Relaxed point defects in PtK2C2 (P-3m1)

Each is one defect in a periodic cell, named by the atoms that it adds and removes. Nearby atoms may have rearranged, and its site needn't be the most stable one. Unless it was free, the lattice is the bulk crystal's, which may come from another functional.

Pt in place of one K atom (C20K19Pt11, charge -3), loosely relaxed in r2SCAN:
50
Lattice="0 8.8869 5.2018 10.2617 0 -5.2018 -5.1309 8.8869 -5.2018" pbc="T T T"
C 5.189 8.7 -8.433
K 3.164 10.675 -7.507
C 5.159 8.64 -7.167
C 0.098 8.942 -7.18
C 7.755 4.375 -7.039
K 5.129 14.56 -7.03
K 5.184 5.763 -6.62
Pt 5.129 8.768 -5.203
Pt -5.077 8.912 -5.193
Pt 0.029 8.945 -5.222
Pt 2.586 4.436 -5.076
Pt 7.83 4.355 -5.057
Pt 2.472 13.356 -5.086
K 5.115 11.812 -3.853
K -2.545 7.334 -3.764
K 2.527 7.452 -3.789
K 7.664 7.46 -3.77
K 2.646 16.266 -3.771
K -0.019 11.884 -3.748
K 5.161 3.004 -3.61
C -0.049 8.932 -3.247
C 5.074 8.901 -3.244
C 2.564 4.458 -3.1
C 7.653 4.546 -3.108
C 2.547 13.303 -3.115
C -2.537 13.389 -3.099
K -2.928 10.554 -2.073
C -0.089 8.941 -1.978
C 5.077 8.945 -1.975
C 2.491 4.442 -1.831
C 7.549 4.564 -1.844
C 2.57 13.3 -1.846
C -2.443 13.403 -1.834
K 2.527 1.502 -1.364
K 4.997 5.979 -1.418
K 2.491 10.384 -1.403
K 7.761 10.354 -1.429
K 0.071 14.824 -1.413
K -0.024 5.891 -1.313
Pt -0.054 8.915 -0.013
Pt 5.137 8.945 -0.006
Pt 2.415 4.401 0.144
Pt -2.502 13.32 0.123
Pt -0.035 2.862 0.266
K 2.589 7.444 1.52
K -0.003 11.823 1.844
C 0 8.844 1.962
C 5.208 8.926 1.955
C -2.561 13.264 2.095
C 0.027 8.827 3.234

Pt in place of one K atom (C20K19Pt11, charge -2, atomic moments summing to 0.6 μB), loosely relaxed in r2SCAN:
50
Lattice="0 8.8869 5.2018 10.2617 0 -5.2018 -5.1309 8.8869 -5.2018" pbc="T T T"
C 5.19 8.774 -8.439
K 3.102 10.648 -7.393
C 5.176 8.67 -7.179
C 0.102 8.938 -7.188
C 7.779 4.362 -7.044
K 5.119 14.582 -7.017
K 5.211 5.769 -6.612
Pt 5.13 8.769 -5.214
Pt 0.051 8.948 -5.226
Pt 7.882 4.333 -5.065
Pt 2.592 4.443 -5.079
Pt 2.482 13.379 -5.093
K 5.107 11.808 -3.853
K 7.674 7.428 -3.762
K 2.537 7.455 -3.793
K -0.02 11.887 -3.772
K -2.535 7.38 -3.743
K 2.627 16.288 -3.724
K 5.174 2.992 -3.642
C -0.032 8.94 -3.252
C 5.087 8.883 -3.251
C 2.561 4.445 -3.102
C 7.701 4.509 -3.115
C 2.559 13.329 -3.12
C -2.594 13.365 -3.101
C -0.082 8.944 -1.984
C 5.072 8.921 -1.984
K -2.868 10.542 -1.962
C 7.573 4.563 -1.855
C 2.589 13.321 -1.85
C 2.467 4.411 -1.836
C -2.491 13.412 -1.838
K 7.718 10.342 -1.452
K 2.555 1.486 -1.4
K -0.019 5.912 -1.351
K 4.984 5.956 -1.399
K 2.491 10.394 -1.404
K 0.062 14.818 -1.392
Pt 0.036 0.045 0.002
Pt -0.057 8.918 -0.016
Pt 5.12 8.929 -0.013
Pt 2.367 4.362 0.142
Pt -2.513 13.352 0.123
Pt -0.03 2.795 0.27
K 2.576 7.429 1.498
K -0.005 11.822 1.827
C 5.194 8.922 1.949
C -0.011 8.858 1.957
C -2.557 13.285 2.093
C 0.014 8.871 3.225

Pt in place of one C atom (C19K20Pt11, charge +2), loosely relaxed in r2SCAN:
50
Lattice="0 8.8869 5.2018 10.2617 0 -5.2018 -5.1309 8.8869 -5.2018" pbc="T T T"
Pt 5.514 8.621 -8.591
C 7.69 4.43 -7.17
C 0.022 8.891 -7.165
C 5.304 8.826 -6.837
K 2.592 10.423 -6.698
K 5.109 5.835 -6.577
K 5.155 14.933 -6.472
Pt 7.68 4.417 -5.203
Pt 0.133 8.936 -5.246
Pt 2.567 13.379 -5.214
Pt 5.133 8.935 -5.035
K 0.056 11.873 -3.782
K 5.065 11.996 -3.828
K 2.458 16.268 -3.781
K 5.108 2.925 -3.699
K -2.027 7.127 -3.659
K 2.536 7.274 -3.666
K 7.711 7.341 -3.734
C 0.154 8.922 -3.307
C 2.563 4.347 -3.237
C 7.686 4.425 -3.241
C -2.512 13.282 -3.234
C 2.551 13.367 -3.24
C 5.015 8.902 -3.115
C 0.115 8.791 -2.052
C 2.596 4.328 -1.97
C 7.719 4.469 -1.973
C -2.555 13.303 -1.968
C 2.545 13.343 -1.972
C 4.971 8.808 -1.851
K 7.306 10.502 -1.702
K 5.11 5.832 -1.472
K -2.394 10.376 -1.499
K 2.521 10.416 -1.489
K 0.002 14.778 -1.506
K 2.526 1.396 -1.346
K 0.063 5.734 -1.335
Pt 9.756 9.298 -0.353
Pt 0.056 8.742 -0.12
Pt 2.61 4.357 0.001
Pt 4.992 8.802 0.046
Pt -2.565 13.268 0
Pt 2.533 13.293 -0.003
K 2.523 7.289 1.439
K 0.017 11.769 1.461
K 0.027 3.117 1.55
C -0.043 8.809 1.795
C 5.056 8.848 1.979
C -2.569 13.257 1.966
C -0.187 8.981 3.036

Pt in place of one C atom (C19K20Pt11, charge -2, atomic moments summing to 1.1 μB), loosely relaxed in r2SCAN:
50
Lattice="0 8.8869 5.2018 10.2617 0 -5.2018 -5.1309 8.8869 -5.2018" pbc="T T T"
Pt 5.132 8.773 -7.949
C 7.728 4.348 -7.204
C -0.103 8.87 -7.138
K 2.37 10.407 -6.787
K 5.115 5.799 -6.632
C 5.122 10.054 -6.599
K 5.139 14.777 -6.607
Pt 7.675 4.384 -5.236
Pt -0.028 8.86 -5.193
Pt 2.498 13.325 -5.238
Pt 5.129 8.873 -5.09
K 5.155 11.823 -4.025
K 5.084 2.947 -3.771
K -2.495 7.318 -3.799
K 2.543 7.336 -3.831
K 7.745 7.367 -3.802
K 0.013 11.811 -3.762
K 2.488 16.239 -3.836
C 2.528 4.376 -3.269
C 7.646 4.442 -3.269
C -2.49 13.345 -3.27
C 2.538 13.263 -3.27
C 0.055 8.836 -3.246
C 5.135 8.651 -3.148
C 2.554 4.394 -2.002
C 7.634 4.476 -2.003
C 0.103 8.804 -1.981
C 2.532 13.237 -2.003
C -2.469 13.353 -2.003
C 5.136 8.779 -1.884
K 2.623 10.289 -1.568
K -0.008 5.855 -1.507
K 5.09 5.904 -1.526
K -2.363 10.371 -1.549
K 0.048 14.814 -1.523
K 2.497 1.436 -1.399
K 7.672 10.289 -1.447
Pt 2.585 4.431 -0.035
Pt 0.103 8.793 -0.037
Pt 2.508 13.236 -0.035
Pt -2.474 13.302 -0.037
Pt 5.101 8.868 0.054
K 0.014 2.996 1.464
K 2.572 7.377 1.497
K 0.015 11.727 1.472
C 0.023 8.799 1.911
C -2.504 13.243 1.932
C 5.052 8.888 2
C -0.019 8.833 3.183
Pt -0.018 8.865 5.126

Pt in place of one C atom (C19K20Pt11, charge +1, atomic moments summing to 0.7 μB), loosely relaxed in r2SCAN:
50
Lattice="0 8.8869 5.2018 10.2617 0 -5.2018 -5.1309 8.8869 -5.2018" pbc="T T T"
Pt 5.479 8.699 -8.632
C 7.693 4.42 -7.179
C 0.011 8.901 -7.152
C 5.434 8.772 -6.851
K 2.644 10.386 -6.742
K 5.121 5.839 -6.626
K 5.158 14.986 -6.423
Pt 7.672 4.43 -5.209
Pt 0.122 8.945 -5.231
Pt 2.587 13.38 -5.216
Pt 5.157 8.925 -5.038
K 5.065 11.965 -3.865
K 0.08 11.875 -3.793
K 2.444 16.27 -3.781
K 5.103 2.913 -3.675
K 2.547 7.279 -3.674
K 7.708 7.351 -3.733
K -2.075 7.146 -3.58
C 0.171 8.917 -3.298
C 2.559 4.34 -3.241
C 7.671 4.444 -3.244
C -2.5 13.275 -3.241
C 2.563 13.368 -3.241
C 5.005 8.894 -3.102
C 2.602 4.307 -1.976
C 7.719 4.473 -1.979
C 0.143 8.776 -2.045
C -2.553 13.312 -1.976
C 2.546 13.348 -1.975
C 4.954 8.792 -1.843
K 7.241 10.523 -1.681
K 5.123 5.834 -1.492
K -2.367 10.379 -1.512
K 2.533 10.419 -1.485
K 0 14.793 -1.482
K 2.48 1.36 -1.3
K 0.074 5.714 -1.35
Pt 9.663 9.339 -0.363
Pt 0.103 8.718 -0.116
Pt 2.637 4.332 -0.005
Pt -2.565 13.285 -0.01
Pt 2.537 13.304 -0.006
Pt 4.961 8.785 0.062
K 2.535 7.268 1.437
K 0.005 11.754 1.467
K 0.01 3.152 1.563
C -0.03 8.79 1.795
C 5.045 8.845 1.995
C -2.566 13.245 1.96
C -0.255 9.016 3.016

C in place of one K atom (C21K19Pt10, charge +1), loosely relaxed in r2SCAN:
50
Lattice="0 8.8869 5.2018 10.2617 0 -5.2018 -5.1309 8.8869 -5.2018" pbc="T T T"
C 5.219 9.107 -8.397
C 7.661 4.486 -7.114
C 0.159 8.841 -7.117
C 5.163 8.92 -7.149
K 5.062 14.527 -7.06
K 2.734 10.552 -6.87
K 5.137 5.927 -6.597
Pt 5.112 8.863 -5.189
Pt 2.585 4.431 -5.059
Pt 7.651 4.488 -5.13
Pt 0.098 8.895 -5.141
Pt 2.444 13.419 -5.099
K 5.198 2.933 -3.827
K 2.555 7.419 -3.784
K -2.575 7.481 -3.816
K -0.027 11.835 -3.752
K 5.089 11.892 -3.81
K 7.664 7.469 -3.735
K 2.677 16.326 -3.724
C 0.008 8.902 -3.154
C 5.102 8.895 -3.206
C -2.723 13.144 -3.175
C 2.524 4.355 -3.092
C 7.591 4.534 -3.148
C 2.535 13.363 -3.116
K 2.808 1.341 -1.912
C 7.533 4.555 -1.881
C -0.006 8.883 -1.884
C 5.111 8.874 -1.938
C -2.558 13.315 -1.931
C 2.374 4.242 -1.838
C 2.583 13.33 -1.847
K -2.638 10.425 -1.565
K -0.118 5.933 -1.46
K 4.993 5.899 -1.542
K 2.562 10.367 -1.453
K 7.642 10.463 -1.423
K 0.06 14.803 -1.375
Pt 5.156 8.828 0.037
Pt -2.551 13.41 0.03
Pt 0.221 0.755 0.073
C 0.649 2.546 0.091
Pt 1.954 3.843 0.111
Pt 0.045 8.843 0.103
K 2.619 7.242 1.408
K -0.056 11.85 1.593
C 5.232 8.814 2.018
C -2.597 13.396 2.019
C 0.08 8.902 2.072
C 0.107 9.076 3.328

C in place of one K atom (C21K19Pt10, charge -1), loosely relaxed in r2SCAN:
50
Lattice="0 8.8869 5.2018 10.2617 0 -5.2018 -5.1309 8.8869 -5.2018" pbc="T T T"
C 5.139 8.557 -8.432
K 3.964 11.155 -8.006
C 5.121 8.582 -7.168
C -0.173 8.862 -7.186
C 7.708 4.392 -7.092
K 5.072 5.735 -6.654
K 4.992 14.721 -6.646
Pt -0.152 8.825 -5.221
Pt 5.096 8.765 -5.212
Pt 2.45 13.442 -5.172
Pt 5.098 17.573 -5.193
Pt 7.611 4.503 -5.135
K 2.476 7.464 -3.881
K 0.06 11.748 -3.923
K 5.049 11.822 -3.949
K -2.555 7.259 -3.676
K 7.651 7.495 -3.717
K 2.439 16.37 -3.504
K 5.107 2.951 -3.407
C -2.711 13.219 -3.293
C 2.562 4.504 -3.239
C 7.51 4.643 -3.184
C -0.09 8.823 -3.243
C 5.071 8.953 -3.247
C 2.479 13.354 -3.217
C -3.77 12.529 -2.648
C 2.689 4.557 -1.982
C -0.04 8.827 -1.977
C 5.084 9.043 -1.984
C 2.45 13.318 -1.952
C 7.501 4.628 -1.922
C -2.743 13.15 -1.873
K -0.144 14.731 -1.553
K 5.104 6.162 -1.507
K -2.668 10.179 -1.469
K 2.504 10.388 -1.453
K 7.694 10.392 -1.374
K 0.018 5.816 -1.277
K 2.37 1.554 -1.151
Pt 2.751 4.566 -0.021
Pt -0.015 8.859 -0.002
Pt 5.055 9.022 -0.006
Pt 2.485 13.342 0.008
Pt -2.49 13.263 0.083
K 2.519 7.454 1.523
K 0.043 11.798 1.459
C -0.036 8.863 1.973
C 4.993 8.915 1.954
C -2.498 13.238 2.049
C -0.06 8.819 3.24

C in place of one K atom (C21K19Pt10, charge -3), loosely relaxed in r2SCAN:
50
Lattice="0 8.8869 5.2018 10.2617 0 -5.2018 -5.1309 8.8869 -5.2018" pbc="T T T"
C 5.154 8.712 -8.39
K 4.364 11.518 -8.409
C -0.13 8.796 -7.127
C 5.138 8.775 -7.126
C 7.527 4.356 -7.038
K 5.03 5.883 -6.668
K 5.133 14.694 -6.623
Pt -0.08 8.876 -5.16
Pt 5.116 8.859 -5.165
Pt 2.494 13.452 -5.211
Pt 5.093 17.626 -5.154
Pt 7.371 4.448 -5.109
K 5.066 11.875 -3.814
K -0.187 12.001 -3.849
K 2.489 7.349 -3.721
K -2.535 7.26 -3.619
K 7.636 7.438 -3.642
K 2.477 16.389 -3.499
C 2.761 4.332 -3.376
K 5.21 2.754 -3.327
C 2.502 13.372 -3.283
C 7.395 4.596 -3.191
C -0.057 8.897 -3.193
C 5.048 8.916 -3.195
C -3.075 13.277 -2.819
C 2.832 4.265 -2.112
C 2.507 13.316 -2.02
C 7.532 4.615 -1.937
C -0.048 8.843 -1.926
C 5.023 8.908 -1.927
C -2.33 13.248 -1.746
K 5.044 5.977 -1.508
K -2.606 10.355 -1.529
K 2.473 10.375 -1.511
K 2.442 1.332 -1.385
K 7.606 10.357 -1.448
K 0.045 14.777 -1.301
K -0.227 5.761 -1.015
Pt 2.37 4.328 -0.269
Pt 2.624 13.269 -0.092
Pt 4.996 8.83 0.043
Pt -0.031 8.852 0.045
Pt -2.39 13.202 0.197
C 1.223 4.518 1.354
K 2.474 7.21 1.531
K 0.143 11.841 1.586
C 4.957 8.753 2.011
C -0.06 8.852 2.015
C -2.538 13.197 2.112
C -0.098 8.811 3.282

C in place of one K atom (C21K19Pt10, charge -2, atomic moments summing to 0.6 μB), loosely relaxed in r2SCAN:
50
Lattice="0 8.8869 5.2018 10.2617 0 -5.2018 -5.1309 8.8869 -5.2018" pbc="T T T"
K 4.447 11.56 -8.457
C 5.164 8.739 -8.395
C -0.123 8.753 -7.133
C 5.148 8.8 -7.132
C 7.54 4.344 -7.029
K 5.071 5.902 -6.672
K 5.094 14.731 -6.598
Pt -0.094 8.825 -5.165
Pt 5.098 8.862 -5.173
Pt 2.458 13.447 -5.19
Pt 5.069 17.661 -5.158
Pt 7.384 4.452 -5.101
K -0.198 11.935 -3.879
K 2.499 7.359 -3.781
K 5.031 11.877 -3.809
K -2.548 7.266 -3.66
K 7.636 7.439 -3.631
K 2.482 16.404 -3.499
C 2.807 4.308 -3.359
K 5.252 2.701 -3.314
C 2.482 13.378 -3.256
C 7.411 4.592 -3.176
C -0.044 8.882 -3.198
C 5.058 8.914 -3.202
C -3.094 13.331 -2.803
C 2.816 4.187 -2.102
C 2.53 13.327 -1.997
C 7.526 4.604 -1.923
C -0.036 8.858 -1.931
C 5.029 8.893 -1.935
C -2.381 13.189 -1.727
K 5.006 5.95 -1.511
K -2.594 10.333 -1.478
K 2.484 10.38 -1.496
K 2.467 1.287 -1.39
K 7.6 10.348 -1.434
K 0.031 14.737 -1.343
K -0.224 5.826 -1.033
Pt 2.303 4.278 -0.274
Pt 2.664 13.282 -0.07
Pt 4.985 8.804 0.035
Pt -0.049 8.876 0.041
Pt -2.379 13.184 0.208
C 1.238 4.667 1.362
K 2.434 7.275 1.461
K 0.168 11.864 1.632
C 4.96 8.717 2.007
C -0.073 8.888 2.01
C -2.528 13.189 2.126
C -0.106 8.837 3.275

C in place of one Pt atom (C21K20Pt9, charge +2, atomic moments summing to 1.3 μB), loosely relaxed in r2SCAN:
50
Lattice="0 8.8869 5.2018 10.2617 0 -5.2018 -5.1309 8.8869 -5.2018" pbc="T T T"
C 5.131 8.875 -9.057
C 5.131 8.876 -7.741
C 7.725 4.426 -7.169
C -0.006 8.885 -7.162
K 5.134 5.782 -6.712
K 5.113 14.786 -6.714
K 2.457 10.436 -6.61
Pt 5.138 8.876 -5.704
Pt 2.568 4.442 -5.202
Pt 7.74 4.389 -5.203
Pt 2.577 13.366 -5.201
Pt -0.006 8.882 -5.036
K 5.1 11.844 -3.852
K 5.142 2.957 -3.819
K 7.595 7.312 -3.849
K 2.574 7.391 -3.802
K -2.515 7.376 -3.66
K 0.017 11.886 -3.712
K 2.501 16.266 -3.734
C 5.131 8.882 -3.574
C 2.585 4.438 -3.238
C 7.725 4.411 -3.234
C -2.574 13.316 -3.234
C 2.57 13.352 -3.234
C -0.002 8.894 -2.92
C 5.136 8.88 -2.287
C 2.566 4.42 -1.969
C 7.712 4.456 -1.966
C 2.551 13.334 -1.965
C -2.587 13.36 -1.965
C 0.002 8.891 -1.633
K 2.637 1.506 -1.471
K 5.116 5.885 -1.49
K 7.656 10.396 -1.544
K 0.035 5.929 -1.351
K 2.564 10.382 -1.405
K -2.457 10.459 -1.354
K -0.005 14.815 -1.385
Pt 5.154 8.871 -0.17
Pt 2.567 4.402 0
Pt -2.605 13.381 0.001
Pt 0.007 8.895 0.495
K 2.679 7.335 1.405
K 0.026 2.986 1.512
K 0.002 11.986 1.508
C 5.141 8.893 1.956
C -2.585 13.344 1.967
C 0.006 8.896 2.531
C 0.007 8.897 3.848
C 0.005 8.887 5.198

C in place of one Pt atom (C21K20Pt9, charge -2), loosely relaxed in r2SCAN:
50
Lattice="0 8.8869 5.2018 10.2617 0 -5.2018 -5.1309 8.8869 -5.2018" pbc="T T T"
C 4.826 8.506 -9.696
K 5.154 11.833 -8.565
C 5.011 8.779 -8.439
C -0.086 8.895 -7.331
C 7.691 4.396 -7.155
C 5.254 8.997 -7.146
K 5.12 5.973 -6.713
K 2.557 10.324 -6.681
K 5.069 15.327 -6.437
Pt -0.059 8.901 -5.394
Pt 7.681 4.351 -5.188
Pt 5.157 8.941 -5.238
Pt 2.625 13.287 -5.19
K 2.591 7.444 -3.782
K 7.693 7.411 -3.829
K 0.028 11.835 -3.81
K 5.067 2.868 -3.722
K -2.655 7.536 -3.584
K 5.245 11.791 -3.581
K 2.442 16.199 -3.569
C -0.015 8.87 -3.473
C 5.175 8.874 -3.323
C 2.56 4.431 -3.217
C 7.707 4.392 -3.223
C 2.601 13.259 -3.223
C -2.57 13.381 -3.213
C -0.004 8.794 -2.215
C 7.761 4.427 -1.956
C 5.211 8.836 -2.049
C 2.562 13.285 -1.955
C 2.577 4.394 -1.95
C -2.627 13.454 -1.948
K -0.006 5.795 -1.512
K 5.162 5.877 -1.538
K 2.605 10.308 -1.54
K -0.039 14.808 -1.459
K -2.489 10.474 -1.271
K 2.294 1.378 -0.993
K 8.077 10.06 -0.985
Pt -0.021 8.735 -0.287
Pt 5.156 8.823 -0.112
Pt 2.564 4.423 0.024
Pt 2.54 13.317 0.013
Pt -2.625 13.48 0.021
K 2.556 7.472 1.429
K -0.016 11.827 1.425
C 0.019 8.906 1.642
C 5.101 8.851 1.81
C -2.566 13.406 1.986
C 0.176 9.282 2.829

C in place of one Pt atom (C21K20Pt9, charge +1, atomic moments summing to 0.6 μB), loosely relaxed in r2SCAN:
50
Lattice="0 8.8869 5.2018 10.2617 0 -5.2018 -5.1309 8.8869 -5.2018" pbc="T T T"
C 5.132 8.878 -9.057
C 5.133 8.882 -7.742
C 7.725 4.423 -7.163
C -0.008 8.884 -7.16
K 5.135 5.818 -6.715
K 5.12 14.826 -6.7
K 2.492 10.417 -6.622
Pt 5.134 8.874 -5.652
Pt 7.735 4.387 -5.202
Pt 2.565 13.368 -5.206
Pt -0.007 8.892 -5.059
K 7.611 7.335 -3.851
K 5.135 2.954 -3.813
K 2.586 7.407 -3.819
K 5.104 11.831 -3.843
K 2.553 16.286 -3.751
K -2.556 7.4 -3.677
K 0.015 11.871 -3.713
C 5.137 8.878 -3.548
C 2.588 4.44 -3.233
C 7.722 4.411 -3.237
C -2.568 13.314 -3.24
C 2.57 13.349 -3.237
C -0.006 8.889 -2.946
C 5.14 8.879 -2.261
C 2.572 4.422 -1.966
C 7.709 4.457 -1.972
C 2.554 13.329 -1.971
C -2.58 13.36 -1.974
C -0.003 8.889 -1.659
K 2.586 1.486 -1.451
K 5.118 5.898 -1.49
K 7.695 10.372 -1.525
K 0.031 5.94 -1.359
K -2.471 10.434 -1.354
K 2.555 10.362 -1.389
K 0.002 14.817 -1.39
Pt 5.157 8.889 -0.144
C 0.004 0.001 -0.003
Pt 2.567 4.404 -0.001
Pt 2.563 13.329 0
Pt -2.606 13.384 0.001
Pt 0.009 8.903 0.444
K 2.646 7.353 1.416
K 0.02 2.945 1.497
K -0.001 11.95 1.513
C 5.142 8.887 1.958
C -2.582 13.347 1.975
C 0.004 8.889 2.533
C 0.006 8.893 3.848

C in place of one Pt atom (C21K20Pt9, charge -1, atomic moments summing to 0.6 μB), relaxed in r2SCAN:
50
Lattice="0 8.8869 5.2018 10.2617 0 -5.2018 -5.1309 8.8869 -5.2018" pbc="T T T"
C 4.373 8.739 -9.567
C 4.854 8.801 -8.359
C 7.715 4.397 -7.18
C 0.005 8.87 -7.241
C 5.257 8.886 -7.098
K 2.645 10.287 -6.772
K 5.143 5.888 -6.717
K 5.005 15.272 -6.271
Pt 0.029 8.848 -5.294
Pt 7.739 4.339 -5.218
Pt 5.317 8.834 -5.185
Pt 2.609 13.231 -5.21
K 5.158 2.944 -3.833
K 7.81 7.304 -3.834
K 2.65 7.444 -3.805
K -2.723 7.623 -3.767
K 0.003 11.82 -3.806
K 5.222 11.77 -3.617
K 2.246 16.086 -3.601
C -0.004 8.859 -3.354
C 5.265 8.831 -3.254
C 7.75 4.358 -3.245
C 2.568 4.474 -3.239
C 2.585 13.212 -3.241
C -2.598 13.356 -3.231
C -0.078 8.888 -2.092
C 7.767 4.386 -1.978
C 2.574 4.476 -1.971
C 5.179 8.863 -1.985
C 2.55 13.259 -1.975
C -2.672 13.449 -1.969
K 2.71 1.567 -1.523
K -0.023 5.93 -1.528
K 5.182 5.893 -1.542
K 2.534 10.321 -1.486
K -0.072 14.767 -1.388
K -2.542 10.529 -1.317
K 8.007 10.049 -1.216
Pt -0.088 8.914 -0.147
Pt 2.564 4.44 -0.001
Pt 5.078 8.883 -0.045
Pt 2.54 13.314 -0.006
Pt -2.659 13.502 0.003
K 2.528 7.401 1.44
K -0.039 11.863 1.515
K 0.025 2.874 1.566
C 0.091 8.941 1.803
C 5.063 8.896 1.898
C -2.586 13.433 1.965
C 0.448 9.016 3.01
